Relaxed point defects in MgS (Fm-3m)

Each is one defect in a periodic cell, named by the atoms that it adds and removes. Nearby atoms may have rearranged, and its site needn't be the most stable one. Unless it was free, the lattice is the bulk crystal's, which may come from another functional.

One interstitial H atom (HMg16S16, net moment 1 μB), relaxed in r2SCAN with the lattice free:
33
Lattice="-5.2159 5.2159 5.2159 -5.2159 -5.2159 5.2159 5.2159 -5.2159 5.2159" pbc="T T T"
Mg 0.011 -2.599 2.607
S -2.541 -5.152 5.243
Mg 0.039 -5.195 5.201
Mg -2.584 -2.572 5.201
S 0.026 -2.585 5.203
S -2.598 0.023 5.186
Mg 0.011 -7.788 7.796
S -5.19 -5.209 7.794
Mg -2.584 -5.195 7.823
S 0.026 -5.193 7.81
Mg 2.632 -5.222 7.796
Mg -5.177 -2.599 7.796
S -2.582 -2.585 7.81
Mg 0.03 -2.581 7.814
S -5.206 0.007 7.81
Mg -2.611 0.021 7.796
Mg -2.584 -7.815 10.389
S 0.026 -7.817 10.402
Mg -5.204 -5.195 10.389
S -2.598 -5.209 10.418
Mg 0.011 -5.222 10.416
Mg -7.818 -2.581 10.398
S -5.206 -2.585 10.402
Mg -2.611 -2.599 10.416
S -2.582 0.007 10.402
S -0.031 -2.642 10.459
S -2.541 -7.857 12.969
S -5.247 -5.152 12.969
Mg -2.602 -5.213 13.03
S -7.814 -2.585 13.009
S -2.598 -2.601 13.026
H -3.894 -6.505 14.322
Mg -5.186 -5.213 15.614
